Relaxed point defects in PbMg14CaTe16 (P-4m2)

Each is one defect in a periodic cell, named by the atoms that it adds and removes. Nearby atoms may have rearranged, and its site needn't be the most stable one. Unless it was free, the lattice is the bulk crystal's, which may come from another functional.

One interstitial H atom (Ca2HMg28Pb2Te32, charge +1), loosely relaxed in r2SCAN:
65
Lattice="-9.2687 -9.2687 0 9.2687 -9.2687 0 0 -9.2687 13.1015" pbc="T T T"
Pb -9.122 -9.269 0.1
Te -2.35 -13.909 1.588
Te 2.312 -13.903 1.579
Te 6.817 -9.27 1.632
Te -2.351 -4.63 1.587
Te 2.312 -4.638 1.578
Te -2.437 -9.27 1.829
Te 2.526 -9.271 1.765
Te -6.439 -9.272 2.055
H -4.931 -9.276 2.76
Mg -2.386 -16.184 3.226
Mg 6.88 -11.624 3.227
Mg -2.371 -11.683 3.302
Mg 2.363 -11.637 3.261
Mg -2.369 -6.856 3.3
Mg 2.366 -6.904 3.26
Mg 2.365 -16.003 3.401
Mg -6.906 -11.809 3.404
Te -0.044 -20.976 4.771
Te -0.042 -16.101 4.769
Te 0.005 -11.726 4.765
Te 0.006 -6.813 4.762
Te -4.629 -16.233 4.925
Te 4.638 -11.572 4.927
Te 4.648 -16.161 5.008
Te -4.623 -11.646 5.012
Mg -0.021 -13.9 6.516
Ca -0.001 -9.268 6.53
Mg -0.022 -4.641 6.517
Mg -4.632 -18.536 6.575
Ca -0.013 -18.537 6.57
Mg 4.605 -18.536 6.58
Mg -4.635 -13.966 6.579
Mg 4.635 -13.841 6.577
Te -6.97 -13.939 8.14
Te 2.299 -13.868 8.138
Te -2.326 -13.899 8.151
Te 6.942 -13.91 8.152
Te -2.462 -18.537 8.342
Te 2.436 -18.537 8.335
Te -2.463 -9.27 8.289
Te 2.444 -9.27 8.314
Mg -2.382 -20.917 9.814
Mg 2.354 -20.932 9.793
Mg -6.942 -16.197 9.824
Mg -2.382 -16.158 9.814
Mg 6.831 -16.193 9.791
Mg 2.355 -16.143 9.792
Mg -2.437 -11.616 9.791
Mg 2.327 -11.612 9.823
Te -0.006 -21.103 11.29
Te -0.005 -15.969 11.29
Te -0.075 -25.451 11.352
Te -0.074 -11.622 11.351
Te -4.661 -20.88 11.484
Te 4.6 -20.891 11.476
Te -4.66 -16.197 11.486
Te 4.599 -16.183 11.477
Mg -4.484 -18.539 12.988
Mg 4.603 -18.537 13.005
Mg -0.029 -23.223 13.095
Mg 4.624 -23.171 13.095
Pb 0.024 -18.538 13.062
Mg 4.624 -13.902 13.096
Mg -0.03 -13.849 13.095

One interstitial H atom (Ca2HMg28Pb2Te32, atomic moments summing to 0.6 μB), loosely relaxed in r2SCAN:
65
Lattice="-9.2687 -9.2687 0 9.2687 -9.2687 0 0 -9.2687 13.1015" pbc="T T T"
Mg 4.615 -13.868 0.023
Pb -9.19 -9.273 0.014
Mg 4.614 -4.675 0.026
Mg 0.009 -13.918 0.106
Mg 4.539 -9.27 0.053
Mg 0.008 -4.629 0.105
Te -2.352 -13.91 1.637
Te -6.566 -9.272 1.621
Te -2.352 -4.631 1.636
Te 2.345 -13.905 1.651
Te 2.287 -9.271 1.668
Te 2.342 -4.64 1.651
Te 6.791 -9.273 1.768
Te -2.609 -9.268 2.046
Mg 2.408 -16.233 3.232
Mg -6.86 -11.58 3.231
Mg 2.357 -11.567 3.237
Mg 2.355 -6.977 3.238
Mg -2.365 -16.181 3.3
Mg 6.905 -11.631 3.303
Mg -2.365 -11.708 3.387
Mg -2.366 -6.831 3.389
Te 0.034 -20.951 4.746
Te 0.031 -16.13 4.744
Te 0.028 -11.756 4.812
Te 0.027 -6.787 4.814
Te -4.65 -16.235 4.944
Te 4.62 -11.571 4.945
Te 4.605 -16.2 5.005
Te -4.663 -11.602 5.005
Mg -0.007 -23.123 6.527
Mg -0.003 -13.957 6.523
Ca -0.02 -9.272 6.535
Mg -4.653 -18.537 6.586
Ca -0.014 -18.54 6.573
Mg 4.626 -18.536 6.61
Mg -4.654 -13.933 6.557
Mg 4.618 -13.871 6.561
Te -2.334 -13.926 8.135
Te 2.308 -13.925 8.149
Te 6.933 -13.87 8.144
Te -6.961 -13.89 8.151
Te -2.473 -18.535 8.327
Te -2.447 -9.266 8.345
Te 2.419 -9.274 8.339
Te 2.435 -18.539 8.358
Mg 2.4 -20.91 9.847
Mg -6.929 -16.157 9.808
Mg 2.401 -16.171 9.849
Mg 6.869 -16.144 9.813
Mg -2.4 -11.657 9.813
Mg 2.334 -11.659 9.807
Mg -2.416 -20.868 9.878
Mg -2.415 -16.192 9.862
Te 0.003 -21.158 11.297
Te 0 -15.928 11.294
Te -0.023 -25.299 11.351
Te -0.025 -11.784 11.352
Te -4.704 -20.983 11.472
Te 4.645 -20.85 11.524
Te 4.645 -16.227 11.525
Te -4.695 -16.102 11.471
H -2.368 -18.554 11.862
Mg -4.131 -18.544 12.759
Pb -0.601 -18.544 12.801

One interstitial H atom (Ca4HMg56Pb4Te64, charge -1), relaxed in r2SCAN:
129
Lattice="9.2687 9.2687 -13.1015 9.2687 -9.2687 -13.1015 -9.2687 9.2687 -13.1015" pbc="T T T"
Te 9.117 6.689 -34.53
Mg 4.633 4.647 -32.745
Mg 4.701 9.29 -32.7
Te 11.599 4.643 -31.167
Te 6.92 4.638 -31.139
Te 6.994 9.297 -31.119
Mg 6.912 6.98 -29.553
Mg 2.385 2.401 -29.484
Mg 6.878 2.384 -29.478
Mg 11.652 2.389 -29.489
Mg 2.381 6.946 -29.492
Mg 6.88 11.602 -29.536
Mg 2.359 11.662 -29.462
Mg 11.643 6.872 -29.431
Te 9.269 2.522 -28.023
Te 9.24 6.742 -27.999
Te 13.901 2.336 -27.795
Te 4.634 2.364 -27.793
Te 4.659 7 -27.832
Te 4.633 11.646 -27.802
Mg 4.648 0.02 -26.205
Mg 13.9 0.009 -26.19
Mg 9.254 4.634 -26.192
Mg 4.639 4.695 -26.222
Mg 4.621 9.32 -26.204
Mg 0.077 13.946 -26.141
Mg 4.555 13.942 -26.131
Te 2.321 4.735 -24.651
Te 6.928 4.639 -24.594
Te 11.591 4.629 -24.59
Te 2.326 14.143 -24.47
Te 6.768 0.007 -24.384
Te 11.778 0.011 -24.375
Te 16 0.012 -24.364
Te 2.521 0.105 -24.429
Te 6.749 9.279 -24.385
Te 2.507 9.365 -24.384
Mg 2.367 11.8 -22.953
Mg 6.884 2.384 -22.895
Mg 11.625 2.381 -22.886
Mg 2.356 2.467 -22.949
Mg 6.882 6.896 -22.915
Mg 11.631 6.885 -22.904
Mg 2.366 6.963 -22.939
Mg 2.364 -1.846 -22.412
Te -0.016 2.513 -21.46
Te 9.305 -2.428 -21.396
Te 9.257 2.432 -21.4
Te -0.001 6.828 -21.436
Te 9.254 6.805 -21.42
Te 0 11.694 -21.427
Te 4.604 2.38 -21.279
Te 4.817 -2.468 -21.24
Te 13.873 -2.316 -21.213
Te 13.891 2.347 -21.231
Te 4.619 6.945 -21.241
Te 4.621 11.574 -21.243
H 2.326 -0.375 -20.993
Mg 4.035 -0.086 -19.956
Ca 0.347 -0.052 -19.852
Mg 9.264 -4.622 -19.665
Mg -0.012 4.641 -19.68
Mg 4.623 4.631 -19.655
Mg 9.248 4.621 -19.662
Mg -0.028 13.856 -19.651
Ca 9.177 0 -19.56
Mg 13.891 4.641 -19.642
Mg -4.636 9.284 -19.627
Ca -0.001 9.259 -19.639
Mg 4.632 9.267 -19.633
Ca 9.261 9.269 -19.648
Mg 4.661 13.846 -19.626
Te 11.599 -4.606 -18.056
Te -2.341 4.642 -18.066
Te 2.32 4.643 -18.061
Te 6.921 4.629 -18.056
Te 11.586 4.656 -18.057
Te 6.952 -4.637 -18.031
Te 6.582 0.024 -18.013
Te 11.737 0.041 -17.891
Te -2.461 9.275 -17.868
Te 2.458 9.279 -17.869
Te 6.81 9.266 -17.869
Te 2.42 0.015 -17.661
Mg 6.844 -2.27 -16.464
Mg 6.899 -6.893 -16.373
Mg 6.847 2.297 -16.433
Mg -6.886 6.918 -16.377
Mg -2.39 6.89 -16.384
Mg 2.38 6.902 -16.389
Mg 6.892 6.882 -16.38
Mg 2.359 2.418 -16.326
Te 9.236 -2.453 -14.976
Te 9.28 -6.73 -14.91
Te -0.042 2.531 -14.903
Te 9.234 2.564 -14.921
Te -0.001 6.758 -14.927
Te 9.273 6.773 -14.915
Te 4.647 -2.339 -14.675
Te 4.631 2.345 -14.672
Te 4.629 6.949 -14.695
Te -4.631 6.951 -14.694
Pb 9.248 -9.248 -13.092
Mg 4.636 -4.63 -13.087
Mg 9.258 -4.565 -13.142
Pb -0.005 0.003 -13.097
Mg 4.619 0.003 -13.092
Pb 9.255 0.04 -13.111
Mg -0.009 4.641 -13.104
Mg 4.639 4.642 -13.096
Pb 0.004 9.273 -13.106
Te 6.942 -4.618 -11.505
Te -2.327 4.626 -11.52
Te 6.933 4.639 -11.517
Te 2.327 4.65 -11.499
Te 2.505 0.001 -11.261
Te 6.742 0.018 -11.276
Mg 6.882 -6.868 -9.805
Mg 6.891 -2.368 -9.816
Mg -2.384 2.395 -9.809
Mg 2.366 2.394 -9.812
Mg 6.894 2.404 -9.812
Mg -2.289 6.873 -9.843
Mg 2.375 6.9 -9.797
Mg 6.82 6.88 -9.825
Te -0.005 2.462 -8.318
Te 4.628 -2.321 -8.13
Te 4.627 2.345 -8.134
Te 2.452 0.025 -4.775
